Relaxed surfaces of AsFBa2 (Pbca)

Miller indices refer to the conventional cell with roughly a = 14.9 Å, b = 8.4 Å, c = 7.5 Å. A slab's termination, or an adsorbate's site, needn't be the most stable one. Unless it was free, the lattice is the bulk crystal's, which may come from another functional.

A (111) slab (16 As, 32 Ba and 16 F atoms), relaxed in r2SCAN+rVV10 with the first 24 atoms held:
64
Lattice="11.2162 0 0 4.8831 15.9121 0 0 0 26.2678" pbc="T T F"
Ba 10.904 10.127 11.44
Ba 10.818 14.265 11.389
F 7.524 0.545 11.479
As 9.502 3.927 11.62
F 4.358 10.334 12.162
Ba 9.986 0.708 12.321
As 4.685 3.684 12.27
Ba 1.455 4.543 12.327
F 9.033 8.13 12.474
Ba 6.998 5.806 12.737
Ba 6.819 9.659 12.693
F 8.783 15.848 13.11
F 0.984 2.007 13.157
Ba 13.984 12.05 13.53
Ba 2.947 8.196 13.575
F 11.949 9.726 13.794
Ba 6.114 1.236 13.946
Ba 8.312 13.313 13.941
As 5.082 14.172 13.998
F 5.409 7.521 14.105
As 11.48 13.929 14.648
F 8.575 1.399 14.789
Ba 10.078 7.729 14.828
Ba 10.165 3.591 14.879
Ba 7.776 14.226 8.242
F 8.663 1.856 8.28
Ba 7.611 10.069 8.533
Ba 13.23 15.166 8.462
F 5.42 11.315 8.672
As 5.146 0.226 8.821
Ba 10.93 2.856 8.783
F 9.811 9.168 9.254
As 5.183 15.818 9.378
Ba 3.841 5.465 9.647
Ba 3.574 9.715 9.64
F 1.964 3.489 9.852
As 6.284 7.587 9.943
Ba 6.893 2.618 10.015
Ba 9.59 6.832 10.182
As 13.137 12.422 10.34
As 12.781 7.396 10.727
Ba 5.121 12.99 10.783
As 8.269 12.15 10.869
Ba 2.878 1.213 11.045
Ba 2.005 0.73 15.223
As 12.713 5.706 15.399
Ba 4.646 4.866 15.485
As 8.202 10.46 15.541
As 7.846 5.433 15.928
Ba 11.393 11.023 16.086
As 3.483 10.268 16.324
Ba 14.09 15.238 16.253
F 7.802 14.367 16.416
Ba 6.192 8.141 16.628
Ba 5.925 12.391 16.621
As 4.583 2.037 16.89
F 11.172 8.688 17.014
As 10.953 1.717 17.446
Ba 10.052 14.999 17.485
F 4.347 6.54 17.596
Ba 13.372 7.786 17.734
Ba 7.752 2.689 17.806
F 7.436 0.088 17.987
Ba 1.99 3.63 18.025

A (001) slab (16 As, 32 Ba and 16 F atoms), relaxed in r2SCAN+rVV10 with the first 32 atoms held:
64
Lattice="8.4282 0 0 0 14.9087 0 0 0 32.3112" pbc="T T F"
F 5.534 0.978 13.162
F 1.32 6.476 13.162
Ba 6.364 10.518 13.31
Ba 2.15 11.845 13.31
As 0.526 2.239 13.355
As 4.74 5.215 13.355
Ba 3.201 0.531 14.235
Ba 7.415 6.923 14.235
Ba 3.201 7.986 14.376
Ba 7.415 14.378 14.376
Ba 6.364 3.064 15.301
Ba 2.15 4.39 15.301
As 0.526 9.694 15.255
As 4.74 12.669 15.255
F 5.534 8.433 15.449
F 1.32 13.93 15.449
F 7.108 0.978 16.862
F 2.894 6.476 16.862
Ba 6.278 10.518 17.01
Ba 2.064 11.845 17.01
As 3.688 2.239 17.056
As 7.902 5.215 17.056
Ba 1.013 0.531 17.936
Ba 5.227 6.923 17.936
Ba 1.013 7.986 18.076
Ba 5.227 14.378 18.076
Ba 6.278 3.064 19.001
Ba 2.064 4.39 19.001
As 3.688 9.694 18.956
As 7.902 12.669 18.956
F 7.108 8.433 19.149
F 2.894 13.93 19.149
Ba 6.37 2.634 7.912
Ba 2.156 4.821 7.912
As 3.622 2.401 9.306
As 7.836 5.054 9.306
F 7.043 1.044 9.712
F 2.829 6.411 9.712
Ba 1.069 0.403 10.609
Ba 5.283 7.051 10.609
Ba 1.064 8.191 10.791
Ba 5.278 14.172 10.791
Ba 6.259 3.03 11.59
Ba 2.044 4.424 11.59
As 3.696 9.613 11.628
As 7.91 12.751 11.628
F 7.217 8.22 11.926
F 3.003 14.143 11.926
F 5.425 0.766 20.385
F 1.211 6.689 20.385
As 0.519 2.158 20.683
As 4.733 5.296 20.683
Ba 6.384 10.485 20.721
Ba 2.17 11.879 20.721
Ba 3.15 0.737 21.52
Ba 7.364 6.717 21.52
Ba 3.145 7.857 21.702
Ba 7.359 14.506 21.702
F 5.599 8.498 22.6
F 1.385 13.865 22.6
As 0.592 9.855 23.006
As 4.806 12.508 23.006
Ba 6.272 10.088 24.399
Ba 2.058 12.275 24.399

A (201) slab (16 As, 32 Ba and 16 F atoms), relaxed in r2SCAN+rVV10 with the first 26 atoms held:
64
Lattice="8.4282 0 0 0 21.0084 0 0 0 26.6797" pbc="T T F"
Ba 7.415 14.087 11.603
Ba 7.415 3.484 11.702
As 3.688 17.942 11.653
Ba 2.064 20.839 11.788
F 5.534 5.411 11.905
F 1.32 2.411 12.149
Ba 6.278 7.991 12.266
Ba 3.201 4.337 12.351
As 7.902 10.888 12.401
Ba 3.201 14.742 12.451
As 0.526 6.169 12.93
Ba 2.064 8.932 13.2
F 2.894 11.919 13.152
F 5.534 14.303 13.528
Ba 6.364 17.29 13.479
As 7.902 20.053 13.749
Ba 5.227 11.48 14.229
Ba 5.227 0.877 14.328
As 0.526 15.335 14.279
Ba 2.15 18.232 14.414
F 7.108 2.804 14.531
F 2.894 20.812 14.775
Ba 6.364 5.384 14.892
Ba 1.013 1.73 14.977
As 4.74 8.281 15.027
Ba 1.013 12.135 15.077
F 2.807 16.795 8.027
Ba 6.458 1.551 8.094
As 7.835 4.26 8.58
Ba 2.054 2.502 8.921
Ba 5.007 16.361 8.971
As 0.36 20.703 9.064
Ba 5.243 6.065 9.224
Ba 6.188 10.539 9.525
F 7.076 7.925 9.608
F 2.948 4.934 9.706
Ba 1.027 6.842 9.701
Ba 1.143 17.438 9.66
As 4.88 13.393 9.816
As 3.628 8.778 10.327
Ba 2.241 11.756 10.488
F 1.326 14.337 10.628
F 7.135 16.892 10.56
As 4.707 1.69 10.908
Ba 6.31 19.872 10.917
As 3.721 3.524 15.771
Ba 2.118 6.35 15.762
F 1.293 9.331 16.12
F 7.102 11.885 16.051
Ba 6.187 14.467 16.192
As 4.8 17.445 16.353
As 3.548 12.829 16.864
F 5.48 0.28 16.974
Ba 7.286 8.784 17.02
Ba 7.401 19.38 16.979
F 1.352 18.297 17.072
Ba 2.24 15.683 17.155
Ba 3.185 20.157 17.456
As 8.069 5.519 17.616
Ba 3.422 9.861 17.709
Ba 6.374 2.712 17.758
As 0.593 0.954 18.1
Ba 1.97 3.663 18.586
F 5.621 9.428 18.652

A (011) slab (16 As, 32 Ba and 16 F atoms), relaxed in r2SCAN+rVV10 with the first 22 atoms held:
64
Lattice="11.2162 0 0 0 14.9087 0 0 0 26.945" pbc="T T F"
Ba 1.936 7.986 11.413
F 4.15 6.476 11.742
As 6.597 12.669 11.753
As 4.619 2.239 12.412
F 7.066 8.433 12.422
Ba 2.115 4.39 12.802
Ba 9.28 6.923 12.751
Ba 7.788 3.064 12.858
Ba 9.188 14.378 12.857
As 11.018 2.239 13.106
F 0.525 6.476 13.484
F 2.641 13.93 13.461
As 3.365 9.694 13.839
Ba 5.195 6.923 14.088
Ba 6.595 10.518 14.087
Ba 1.051 11.845 14.143
Ba 5.103 14.378 14.194
F 7.317 0.978 14.523
As 9.764 9.694 14.534
As 7.785 5.215 15.192
F 10.233 13.93 15.203
Ba 1.231 0.531 15.532
F 6.971 14.047 8.053
As 8.822 10.136 8.206
Ba 0.773 10.957 8.197
Ba 6.063 11.644 8.171
Ba 10.082 7.006 8.666
Ba 9.395 13.925 8.946
As 3.518 9.711 8.988
F 11.162 0.828 9.124
As 1.348 5.141 9.739
F 3.716 14.121 9.834
Ba 10.219 3.069 9.925
Ba 4.523 4.554 10.022
Ba 5.906 0.403 10.069
Ba 6.123 8.163 10.065
As 7.723 5.295 10.198
F 8.452 0.869 10.611
F 10.586 8.249 10.865
As 0.223 12.595 10.973
Ba 1.836 0.535 11.1
Ba 9.199 10.461 11.347
Ba 3.469 11.899 11.298
Ba 5.184 3.007 15.598
Ba 10.914 4.444 15.647
Ba 1.331 7.99 15.845
As 2.944 5.141 15.972
F 3.797 0.794 16.08
F 5.931 8.324 16.334
As 6.66 12.749 16.747
Ba 8.26 0.709 16.88
Ba 8.477 7.857 16.876
Ba 9.86 12.009 16.923
Ba 4.164 10.523 17.02
F 10.667 6.667 17.111
As 1.819 12.596 17.206
F 3.221 8.282 17.821
As 10.865 2.257 17.957
Ba 4.988 6.471 17.999
Ba 4.301 14.46 18.279
As 5.561 2.681 18.739
Ba 2.394 3.503 18.748
Ba 8.32 4.189 18.774
F 7.412 6.593 18.892

A (100) slab (8 As, 16 Ba and 8 F atoms), relaxed in r2SCAN+rVV10 with the first 12 atoms held:
32
Lattice="7.4007 0 0 0 8.4282 0 0 0 29.6463" pbc="T T F"
As 0.9 4.74 12.584
As 4.6 7.902 12.584
F 0.707 1.32 13.845
F 4.407 2.894 13.845
Ba 5.48 5.227 14.292
Ba 1.78 7.415 14.292
Ba 5.621 1.013 15.354
Ba 1.92 3.201 15.354
F 2.994 5.534 15.802
F 6.694 7.108 15.802
As 2.8 0.526 17.063
As 6.501 3.688 17.063
Ba 5.469 0.955 8.022
Ba 1.769 3.26 8.022
F 0.987 5.449 8.617
F 4.688 7.194 8.617
As 0.839 0.651 9.455
As 4.539 3.563 9.455
Ba 6.495 6.138 10.221
Ba 2.795 6.504 10.221
Ba 6.526 2.037 11.795
Ba 2.826 2.177 11.795
Ba 4.575 6.251 17.851
Ba 0.875 6.391 17.851
Ba 4.606 1.924 19.425
Ba 0.905 2.29 19.425
As 2.861 4.865 20.192
As 6.562 7.777 20.192
F 2.713 1.234 21.029
F 6.413 2.98 21.029
Ba 5.632 5.169 21.624
Ba 1.932 7.474 21.624

A (302) slab (32 As, 64 Ba and 32 F atoms), relaxed in r2SCAN+rVV10 with the first 60 atoms held:
128
Lattice="8.4282 0 0 0 37.1755 0 0 0 26.9248" pbc="T T F"
As 4.74 8.065 11.363
As 4.74 17.329 11.403
As 7.902 26.653 11.363
As 7.902 35.917 11.403
Ba 6.278 14.556 11.526
Ba 6.364 33.143 11.526
F 7.108 2.573 11.645
Ba 6.364 5.178 11.639
F 5.534 21.16 11.645
Ba 6.278 23.766 11.639
Ba 5.227 0.637 11.717
Ba 7.415 19.225 11.717
F 1.32 9.192 11.961
F 7.108 11.606 11.996
F 2.894 27.78 11.961
F 5.534 30.193 11.996
Ba 1.013 1.573 12.239
Ba 3.201 20.161 12.239
Ba 2.064 15.62 12.318
F 1.32 18.225 12.311
Ba 2.15 34.207 12.318
F 2.894 36.813 12.311
Ba 2.15 6.242 12.431
Ba 2.064 24.83 12.431
As 3.688 3.468 12.554
As 3.688 12.733 12.594
As 0.526 22.056 12.554
As 0.526 31.32 12.594
Ba 7.415 8.91 13.089
Ba 5.227 27.497 13.089
Ba 3.201 9.678 13.836
Ba 1.013 28.266 13.836
As 7.902 5.855 14.331
As 4.74 24.443 14.331
As 7.902 15.119 14.371
As 4.74 33.707 14.371
Ba 6.364 12.346 14.494
Ba 6.278 30.934 14.494
F 5.534 0.363 14.613
Ba 6.278 2.968 14.607
F 7.108 18.95 14.613
Ba 6.364 21.556 14.607
Ba 5.227 17.015 14.685
Ba 7.415 35.603 14.685
F 2.894 6.982 14.929
F 1.32 25.57 14.929
F 5.534 9.396 14.964
F 7.108 27.983 14.964
Ba 1.013 17.951 15.207
Ba 3.201 36.538 15.207
Ba 2.15 13.41 15.286
F 2.894 16.015 15.279
Ba 2.064 31.997 15.286
F 1.32 34.603 15.279
Ba 2.064 4.032 15.399
Ba 2.15 22.62 15.399
As 0.526 1.259 15.522
As 3.688 19.846 15.522
As 0.526 10.523 15.562
As 3.688 29.11 15.562
F 3.665 15.917 7.701
F 0.549 34.505 7.701
Ba 2.367 13.681 7.756
Ba 1.848 32.269 7.756
Ba 6.23 16.776 8.438
Ba 6.413 35.364 8.438
As 4.848 0.89 8.487
Ba 6.501 7.349 8.533
As 7.88 10.225 8.517
As 7.794 19.477 8.487
Ba 6.142 25.937 8.533
As 4.763 28.813 8.517
Ba 7.374 2.848 8.879
Ba 5.269 21.436 8.879
F 5.543 4.749 9.021
F 3.002 11.601 9.029
Ba 2.178 17.803 8.985
F 7.099 23.337 9.021
F 1.212 30.189 9.029
Ba 2.036 36.39 8.985
Ba 3.189 3.613 9.24
Ba 1.025 22.2 9.24
Ba 1.955 8.57 9.342
Ba 2.259 27.157 9.342
F 1.23 1.74 9.467
F 2.984 20.328 9.467
As 0.594 5.662 9.566
As 0.364 15.081 9.583
As 3.62 24.25 9.566
As 3.85 33.669 9.583
Ba 5.272 11.01 10.191
Ba 7.37 29.598 10.191
Ba 0.953 11.853 10.886
Ba 3.261 30.441 10.886
Ba 5.167 6.735 16.039
Ba 7.475 25.323 16.039
Ba 1.058 7.578 16.734
Ba 3.156 26.166 16.734
As 4.578 3.507 17.342
As 8.064 22.094 17.342
As 4.808 12.925 17.359
As 7.834 31.513 17.359
F 5.444 16.847 17.457
F 7.198 35.435 17.457
Ba 6.169 10.018 17.583
Ba 6.473 28.606 17.583
Ba 7.403 14.975 17.685
Ba 5.239 33.563 17.685
Ba 6.392 0.785 17.94
F 7.216 6.986 17.896
F 1.329 13.838 17.904
Ba 6.25 19.373 17.94
F 5.426 25.574 17.896
F 2.885 32.426 17.904
Ba 3.16 15.739 18.046
Ba 1.054 34.327 18.046
As 3.666 8.362 18.408
Ba 2.286 11.238 18.392
As 0.634 17.698 18.438
As 0.549 26.95 18.408
Ba 1.928 29.826 18.392
As 3.58 36.286 18.438
Ba 2.015 1.811 18.487
Ba 2.199 20.399 18.487
F 7.879 2.671 19.224
Ba 6.581 4.907 19.168
F 4.763 21.259 19.224
Ba 6.062 23.494 19.168

A (111) slab (24 As, 48 Ba and 24 F atoms), relaxed in r2SCAN+rVV10 with the first 48 atoms held:
96
Lattice="11.2162 0 0 4.8831 15.9121 0 0 0 31.4782" pbc="T T F"
F 4.358 10.334 12.162
Ba 9.986 0.708 12.321
As 4.685 3.684 12.27
Ba 1.455 4.543 12.327
F 9.033 8.13 12.474
Ba 6.998 5.806 12.737
Ba 6.819 9.659 12.693
F 8.783 15.848 13.11
F 0.984 2.007 13.157
Ba 13.984 12.05 13.53
Ba 2.947 8.196 13.575
F 11.949 9.726 13.794
Ba 6.114 1.236 13.946
Ba 8.312 13.313 13.941
As 5.082 14.172 13.998
F 5.409 7.521 14.105
As 11.48 13.929 14.648
F 8.575 1.399 14.789
Ba 10.078 7.729 14.828
Ba 10.165 3.591 14.879
Ba 2.029 0.768 15.199
As 12.669 5.743 15.265
Ba 4.621 4.814 15.395
As 8.248 10.412 15.563
As 7.851 5.5 15.915
Ba 11.478 11.098 16.083
As 3.431 10.169 16.213
Ba 14.071 15.144 16.279
Ba 5.935 12.321 16.599
Ba 6.021 8.183 16.65
F 7.524 14.514 16.689
As 4.619 1.983 16.83
F 10.691 8.391 17.373
As 11.018 1.74 17.481
Ba 7.788 2.6 17.537
Ba 9.986 14.676 17.532
F 4.15 6.186 17.684
Ba 2.115 3.862 17.948
Ba 13.152 7.716 17.903
F 15.116 13.905 18.321
F 7.317 0.064 18.368
Ba 9.101 10.107 18.741
Ba 9.28 6.253 18.785
F 7.066 7.782 19.005
Ba 14.645 11.369 19.151
As 11.415 12.228 19.208
Ba 6.114 15.204 19.157
F 11.742 5.578 19.316
Ba 7.798 14.237 8.233
F 8.686 1.846 8.253
Ba 13.292 15.166 8.322
Ba 7.617 10.092 8.534
F 5.446 11.353 8.667
As 5.195 0.23 8.779
Ba 10.956 2.873 8.751
F 9.837 9.215 9.198
As 5.206 15.828 9.353
Ba 3.85 5.475 9.634
Ba 3.609 9.729 9.64
F 2 3.482 9.822
Ba 6.913 2.62 10.001
As 6.301 7.613 9.951
Ba 9.623 6.882 10.195
As 13.179 12.485 10.285
As 12.804 7.413 10.669
Ba 5.133 13.018 10.787
As 8.29 12.185 10.888
Ba 2.898 1.217 11.021
Ba 10.962 10.241 11.31
Ba 10.871 14.332 11.345
As 9.52 3.928 11.518
F 7.48 0.655 11.638
F 8.619 15.257 19.84
As 6.579 11.984 19.96
Ba 5.229 1.58 20.133
Ba 5.137 5.671 20.168
Ba 13.202 14.695 20.457
As 7.81 3.727 20.591
Ba 10.966 2.894 20.691
As 3.295 8.5 20.809
As 2.92 3.427 21.194
Ba 6.477 9.03 21.283
As 9.798 8.299 21.528
Ba 9.186 13.292 21.477
F 14.099 12.43 21.656
Ba 12.491 6.183 21.838
Ba 12.25 10.437 21.844
As 10.893 0.084 22.125
F 6.262 6.697 22.28
Ba 5.143 13.039 22.727
As 10.904 15.683 22.699
F 10.653 4.56 22.811
Ba 8.483 5.82 22.944
Ba 2.808 0.746 23.156
Ba 8.301 1.675 23.245
F 7.413 14.066 23.225
